Relaxed structures: Im-3m Li(100) on Fm-3m TaC(100)

4 cells of Li(100) on 5 of TaC(100), with [010] along [01-3]; the film is strained by +1.4% and +1.4% in the plane and −2.0% along its normal. The learned potential PET-MAD placed the film on the substrate, for up to three pairs of terminations. DFT then relaxed up to 6 Å on each side of the interface, with the rest of the substrate held and the rest of the film rigid, and the same atoms of each slab alone.

The interface (C30Li28Ta30), relaxed in r2SCAN+rVV10:
88
Lattice="3.1504 6.3008 0 -6.3008 3.1504 0 0 0 38.4" pbc="T T F"
C -6.297 3.153 7.65
C -3.147 3.153 7.65
C 0.004 3.153 7.65
C -3.147 6.303 7.65
C 0.004 6.303 7.65
Ta -1.571 1.579 7.872
Ta -4.721 4.73 7.872
Ta -1.571 4.73 7.872
Ta 1.579 4.73 7.872
Ta -1.571 7.88 7.872
C -1.575 1.576 9.931
C -4.725 4.726 9.931
C -1.575 4.726 9.931
C 1.576 4.726 9.931
C -1.574 7.876 9.931
Ta 0 0 10.01
Ta -3.15 3.15 10.01
Ta 0 3.15 10.01
Ta -3.15 6.301 10.01
Ta 0 6.301 10.01
C 0 0 12.181
Ta -1.575 1.575 12.181
C -3.15 3.15 12.181
C 0 3.15 12.181
Ta -4.726 4.726 12.181
Ta -1.575 4.726 12.181
Ta 1.575 4.726 12.181
C -3.15 6.301 12.181
C 0 6.301 12.181
Ta -1.575 7.876 12.181
Ta -0.003 0.001 14.411
C -1.576 1.576 14.389
Ta -3.15 3.151 14.411
Ta 0.001 3.152 14.408
C -4.726 4.725 14.389
C -1.575 4.727 14.389
C 1.576 4.726 14.389
Ta -3.153 6.299 14.412
Ta 0.002 6.301 14.411
C -1.576 7.876 14.395
Ta -1.576 1.577 16.609
C -3.152 3.152 16.647
C 0 3.15 16.639
Ta -4.726 4.729 16.608
Ta -1.574 4.722 16.609
Ta 1.572 4.726 16.608
C -3.148 6.303 16.645
C 0 6.302 16.646
Ta -1.57 7.878 16.612
C -3.15 9.45 16.645
Ta -0.002 3.15 18.739
Ta -3.142 6.299 18.739
Ta 0.005 6.308 18.748
Ta 3.146 6.293 18.742
Ta -3.157 3.158 18.753
C -1.576 1.577 18.87
C -4.728 4.726 18.871
C -1.573 4.73 18.878
C 1.579 4.723 18.873
C -1.577 7.877 18.935
Li -1.611 1.677 20.921
Li 1.605 4.579 20.918
Li -4.848 4.723 20.915
Li -1.445 4.782 20.942
Li -1.567 7.878 21.15
Li -3.177 4.105 22.99
Li 1.197 6.222 23.028
Li -0.083 2.985 23.062
Li -3.763 6.842 24.166
Li -5.665 3.498 24.348
Li -1.014 5.396 24.524
Li -2.571 2.066 24.688
Li -0.138 2.896 26.356
Li -3.288 4.472 26.356
Li 1.437 6.047 26.356
Li -1.713 7.622 26.356
Li -2.501 2.11 28.009
Li -5.652 3.685 28.009
Li -0.926 5.261 28.009
Li -4.076 6.836 28.009
Li -0.137 2.902 29.639
Li -3.287 4.477 29.639
Li 1.438 6.052 29.639
Li -1.712 7.627 29.639
Li -2.501 2.114 31.45
Li -5.651 3.689 31.45
Li -0.925 5.264 31.45
Li -4.076 6.839 31.45

The strained slab of Im-3m Li(100) alone (Li28), relaxed in r2SCAN+rVV10:
28
Lattice="3.1504 6.3008 0 -6.3008 3.1504 0 0 0 24" pbc="T T F"
Li -2.392 2.289 6.391
Li -5.542 3.864 6.391
Li -0.817 5.439 6.391
Li -3.967 7.014 6.391
Li -0.029 3.075 8.29
Li -3.179 4.651 8.29
Li 1.546 6.226 8.29
Li -1.604 7.801 8.29
Li -2.392 2.287 10.087
Li -5.542 3.862 10.087
Li -0.816 5.437 10.087
Li -3.967 7.012 10.087
Li -0.029 3.073 12.002
Li -3.179 4.649 12.002
Li 1.547 6.224 12.002
Li -1.604 7.799 12.002
Li -2.392 2.287 13.654
Li -5.542 3.862 13.654
Li -0.817 5.438 13.654
Li -3.967 7.013 13.654
Li -0.028 3.079 15.284
Li -3.178 4.654 15.284
Li 1.548 6.229 15.284
Li -1.603 7.804 15.284
Li -2.392 2.291 17.095
Li -5.542 3.866 17.095
Li -0.816 5.441 17.095
Li -3.967 7.016 17.095
